Relaxed surfaces of Na3Li3Lu4O9 (R3m)

Miller indices refer to the conventional cell with roughly a = 3.3 Å, c = 73.0 Å. A slab's termination, or an adsorbate's site, needn't be the most stable one. Unless it was free, the lattice is the bulk crystal's, which may come from another functional.

A (0001) slab (6 Li, 8 Lu, 6 Na and 18 O atoms), relaxed in r2SCAN with the first 24 atoms held:
38
Lattice="3.3064 0 0 0 5.7268 0 0 0 40.1566" pbc="T T F"
Na 0 1.909 12.848
Na 1.653 4.772 12.848
O 1.653 0.954 14.44
O 0 3.818 14.44
Lu 0 0 15.597
Lu 1.653 2.863 15.597
O 0 1.909 16.762
O 1.653 4.772 16.762
Na 1.653 0.954 18.337
Na 0 3.818 18.337
O 0 0 19.929
O 1.653 2.863 19.929
Lu 0 1.909 21.086
Lu 1.653 4.772 21.086
O 1.653 0.954 22.252
O 0 3.818 22.252
Na 0 0 23.827
Na 1.653 2.863 23.827
O 0 1.909 25.418
O 1.653 4.772 25.418
Lu 1.653 0.954 26.576
Lu 0 3.818 26.576
O 0 0 27.739
O 1.653 2.863 27.739
Li 0 0.175 8.061
O 1.653 4.934 8.863
O 0 1.799 9.042
Lu 0 3.789 9.972
Lu 1.653 0.966 10.228
O 1.653 2.936 11.207
O 0 5.672 11.31
Li 0 1.921 29.006
Li 1.653 4.816 29.097
O 0 1.976 30.759
O 1.653 4.682 30.874
Li 0 3.812 31.026
Li 0 0.205 31.138
Li 1.653 2.385 31.184

A (11-20) slab (21 Li, 28 Lu, 21 Na and 63 O atoms), relaxed in r2SCAN:
133
Lattice="5.7268 0 0 1.9089 24.9166 0 0 0 25.1592" pbc="T T F"
Na 1.943 15.988 7.376
O 6.072 17.623 7.649
O 3.905 2.146 7.699
Na 6.004 3.976 7.721
O 2.073 5.564 7.735
Lu 3.847 6.772 7.745
O 5.617 7.946 7.718
Na 1.839 9.67 7.725
O 3.69 11.263 7.704
Lu 7.048 19.48 7.729
Lu 2.178 0.924 7.804
Lu 5.467 12.462 7.767
O 1.467 13.697 7.761
Li 4.287 20.97 7.776
O 6.151 21.465 7.801
Li 1.885 22.723 7.801
O 3.425 19.343 7.954
O 2.324 24.649 7.97
O 1.194 2.262 9.128
Na 3.043 3.933 9.094
Lu 0.982 6.794 9.143
Na 4.657 9.629 9.134
O 6.48 11.213 9.147
Lu 2.638 12.49 9.124
Lu 4.541 17.855 9.108
Lu 4.996 1.098 9.164
O 4.802 5.574 9.192
O 2.902 7.948 9.196
O 3.177 22.009 9.196
Li 5.062 22.491 9.16
O 4.613 13.497 9.339
O 2.875 16.609 9.384
Na 6.462 15.067 9.496
O 4.947 24.859 9.45
Li 2.984 23.79 9.6
Li 3.086 20.17 9.667
Li 7.019 21.491 9.747
O 6.866 19.52 9.772
O 4.037 2.41 10.887
Na 5.81 4.096 10.915
O 1.945 5.627 10.934
Lu 3.838 6.796 10.94
O 5.74 7.914 10.919
Na 1.832 9.6 10.915
O 3.632 11.153 10.917
Na 3.693 15.086 10.898
O 5.654 16.722 10.865
Lu 1.831 17.784 10.869
O 5.709 22.082 10.91
O 0.231 0.08 11.03
Lu 2.127 1.331 10.963
Lu 5.531 12.274 10.955
O 1.702 13.465 10.961
O 3.844 19.078 10.985
Li 5.668 20.118 11.091
Li 3.873 21.902 11.127
Li 5.859 23.866 11.103
O 3.107 0.157 12.58
Lu 4.985 1.376 12.58
O 1.171 2.497 12.58
Na 2.936 4.121 12.58
O 4.786 5.612 12.58
Lu 0.977 6.807 12.58
O 2.902 7.937 12.58
Na 4.673 9.562 12.58
O 6.51 11.09 12.58
Lu 2.689 12.305 12.58
O 4.616 13.456 12.58
Na 6.591 15.052 12.58
O 2.786 16.701 12.58
Lu 4.716 17.785 12.58
O 6.603 19.032 12.58
Li 2.737 20.085 12.58
Li 6.639 21.893 12.58
O 2.775 21.956 12.58
Li 2.768 23.781 12.58
Li 3.873 21.902 14.032
O 0.231 0.08 14.129
Li 5.668 20.118 14.068
Li 5.859 23.866 14.056
Lu 2.127 1.331 14.196
Na 5.81 4.096 14.244
O 1.945 5.627 14.225
Lu 3.838 6.796 14.219
O 5.74 7.914 14.24
Na 1.832 9.6 14.244
O 3.632 11.153 14.243
Lu 5.531 12.274 14.205
O 1.702 13.465 14.198
O 3.844 19.078 14.174
O 5.709 22.082 14.249
O 4.037 2.41 14.273
Na 3.693 15.086 14.261
O 5.654 16.722 14.294
Lu 1.831 17.784 14.29
O 6.866 19.52 15.387
Li 7.019 21.491 15.412
Li 3.086 20.17 15.492
Li 2.984 23.79 15.56
Na 6.462 15.067 15.663
O 4.947 24.859 15.709
O 4.613 13.497 15.82
O 2.875 16.609 15.775
Lu 4.996 1.098 15.996
O 1.194 2.262 16.032
O 4.802 5.574 15.967
Lu 0.982 6.794 16.016
O 2.902 7.948 15.963
Na 4.657 9.629 16.025
O 6.48 11.213 16.012
Lu 2.638 12.49 16.035
O 3.177 22.009 15.963
Li 5.062 22.491 15.999
Na 3.043 3.933 16.065
Lu 4.541 17.855 16.051
O 3.425 19.343 17.205
O 2.324 24.649 17.189
Lu 2.178 0.924 17.355
Na 6.004 3.976 17.438
O 2.073 5.564 17.424
Lu 3.847 6.772 17.415
O 5.617 7.946 17.441
Na 1.839 9.67 17.434
Lu 5.467 12.462 17.392
O 1.467 13.697 17.398
Lu 7.048 19.48 17.43
Li 4.287 20.97 17.383
O 6.151 21.465 17.359
Li 1.885 22.723 17.358
O 3.905 2.146 17.46
O 3.69 11.263 17.455
O 6.072 17.623 17.51
Na 1.943 15.988 17.783

A (0001) slab (3 Li, 4 Lu, 3 Na and 9 O atoms), relaxed in r2SCAN with the first 11 atoms held:
19
Lattice="3.3064 0 0 -1.6532 2.8634 0 0 0 38.4355" pbc="T T F"
Lu 0 0 11.902
O 0 1.909 13.068
Na 1.653 0.954 14.643
O 0 0 16.235
Lu 0 1.909 17.392
O 1.653 0.954 18.557
Na 0 0 20.132
O 0 1.909 21.724
Lu 1.653 0.954 22.881
O 0 0 24.047
Na 0 1.909 25.621
Li 0 0 7.208
O 0 1.909 7.64
Li 0 1.909 9.397
O 1.653 0.954 10.762
O 1.653 0.954 27.249
Lu 0 0 28.389
O 0 1.909 29.575
Li 1.653 0.954 30.873

A (1 0 -1 16) slab (15 Li, 20 Lu, 15 Na and 45 O atoms), relaxed in r2SCAN with the first 32 atoms held:
95
Lattice="3.3064 0 0 0 29.2243 0 0 0 26.8427" pbc="T T F"
O 0 14.205 11.34
O 0 10.507 11.367
Na 1.653 12.349 11.358
Lu 1.653 15.69 11.549
O 0 17.181 11.755
Li 1.653 18.772 11.899
Li 0 23.267 12.503
Li 1.653 21.237 12.627
O 1.653 24.901 12.62
Lu 0 26.385 12.83
Na 0 0.495 13.026
O 1.653 2.351 13.008
O 1.653 27.878 13.035
Lu 0 3.836 13.217
O 1.653 5.328 13.422
Na 0 7.17 13.412
O 1.653 9.026 13.394
O 0 21.764 13.424
Lu 0 10.511 13.603
O 1.653 12.004 13.808
Na 0 13.845 13.799
O 1.653 15.701 13.781
Lu 0 17.187 13.99
O 1.653 18.677 14.196
Li 0 20.269 14.34
Li 1.653 24.763 14.944
Li 0 22.734 15.068
O 0 26.397 15.062
Lu 1.653 27.881 15.272
O 0 3.847 15.449
O 0 0.15 15.476
Na 1.653 1.991 15.467
Li 1.653 18.481 8.021
Li 0 20.523 7.95
O 1.653 21.892 7.963
Lu 0 23.345 8.079
Na 0 26.804 8.1
O 1.653 24.83 8.158
O 1.653 28.604 8.195
Lu 0 0.763 8.417
O 1.653 2.302 8.539
Na 0 4.218 8.473
O 0 18.756 8.466
O 1.653 6.065 8.58
Lu 0 7.433 8.803
O 1.653 8.992 8.928
Na 0 10.865 8.866
O 1.653 12.775 8.971
Lu 0 14.119 9.19
O 1.653 15.713 9.342
Li 0 17.158 9.409
Li 1.653 21.803 10.091
O 0 23.401 10.191
Li 0 19.695 10.252
Lu 1.653 24.943 10.399
O 0 0.847 10.55
O 0 26.381 10.57
Na 1.653 28.233 10.609
Lu 1.653 2.372 10.754
O 0 7.524 10.937
O 1.653 20.223 10.909
O 0 3.832 10.974
Na 1.653 5.659 10.987
Lu 1.653 9.04 11.144
Lu 1.653 5.295 15.698
Na 1.653 8.677 15.844
O 0 10.517 15.824
O 1.653 23.219 15.779
O 0 6.833 15.875
Lu 1.653 11.971 16.08
Na 1.653 15.356 16.239
O 0 17.156 16.194
O 0 13.497 16.263
Lu 1.653 18.633 16.47
O 0 20.115 16.649
Li 1.653 21.851 16.863
Li 1.653 24.299 17.411
O 1.653 27.994 17.499
Lu 0 0.27 17.627
O 1.653 1.675 17.826
O 1.653 5.395 17.891
Li 0 26.386 17.905
Na 0 3.444 17.988
Lu 0 6.927 18.015
O 1.653 8.311 18.231
O 0 24.677 18.19
O 1.653 12.04 18.274
Na 0 10.119 18.369
Lu 0 13.586 18.406
O 1.653 14.955 18.626
O 1.653 18.66 18.66
Na 0 16.789 18.763
Lu 0 20.223 18.781
O 1.653 21.583 18.924
Li 0 23.203 19.075

A (1 0 -1 19) slab (15 Li, 20 Lu, 15 Na and 45 O atoms), relaxed in r2SCAN with the first 38 atoms held:
95
Lattice="3.3064 0 0 -1.6532 30.8175 0 0 0 26.6965" pbc="T T F"
O 0 3.36 11.525
Lu 1.653 4.858 11.615
Na 1.653 1.512 11.689
O 0 6.36 11.702
Li 1.653 7.958 11.72
O 1.653 27.493 11.668
O 1.653 20.808 11.811
Na 0 25.644 11.833
Lu 0 28.99 11.758
O 1.653 30.494 11.844
Lu 0 22.305 11.902
Li 0 12.486 11.966
O 1.653 14.124 11.954
Lu 0 15.62 12.045
Na 0 18.959 11.976
O 1.653 23.809 11.988
O 1.653 17.124 12.131
Li 1.653 10.473 12.25
O 0 11.061 13.003
O 1.653 5.045 13.84
Lu 0 6.543 13.93
Na 0 3.197 14.004
O 1.653 8.045 14.017
Li 0 9.643 14.035
O 0 29.178 13.983
O 0 22.493 14.126
Na 1.653 27.329 14.148
Lu 1.653 30.675 14.074
O 1.653 1.362 14.159
Lu 1.653 23.99 14.217
Li 1.653 14.171 14.281
O 0 15.81 14.269
Na 1.653 20.644 14.291
O 0 25.494 14.303
Lu 1.653 17.305 14.361
O 0 18.809 14.446
Li 0 12.158 14.565
O 1.653 12.746 15.318
Li 1.653 7.98 7.992
O 0 7.712 8.443
Li 0 6.108 9.109
O 1.653 1.67 9.308
Na 1.653 30.664 9.331
Lu 0 3.063 9.391
O 1.653 4.593 9.435
O 0 25.836 9.436
Na 1.653 23.995 9.482
Lu 1.653 27.226 9.534
Na 1.653 17.332 9.623
O 0 19.151 9.58
O 0 28.764 9.556
Lu 1.653 20.548 9.678
O 0 22.081 9.694
Li 1.653 10.964 9.839
O 0 12.489 9.841
Lu 1.653 13.883 9.831
O 0 15.41 9.846
Li 0 8.827 9.931
O 1.653 9.421 10.706
O 0 6.77 16.187
Lu 1.653 8.199 16.247
Li 1.653 11.251 16.246
O 0 0.065 16.308
Na 1.653 4.876 16.293
O 0 9.787 16.288
Li 0 15.859 16.294
Lu 1.653 1.518 16.411
O 1.653 24.174 16.434
Na 0 29.016 16.445
O 0 3.079 16.486
O 1.653 17.211 16.572
Na 0 22.295 16.584
Lu 0 25.637 16.563
O 1.653 27.19 16.626
Li 1.653 13.728 16.823
Lu 0 18.848 16.829
O 1.653 20.342 16.759
O 0 14.637 17.693
Li 1.653 15.68 18.083
O 1.653 8.59 18.444
Lu 0 10.072 18.389
O 1.653 11.547 18.389
Li 0 12.961 18.47
O 1.653 1.807 18.609
Lu 0 3.328 18.605
O 1.653 4.75 18.713
Na 0 6.521 18.693
O 0 25.919 18.748
Lu 1.653 27.447 18.748
Na 1.653 30.654 18.838
O 0 19.304 18.879
Lu 1.653 20.739 18.901
O 0 22.183 18.948
O 0 28.856 18.857
Na 1.653 23.949 18.967
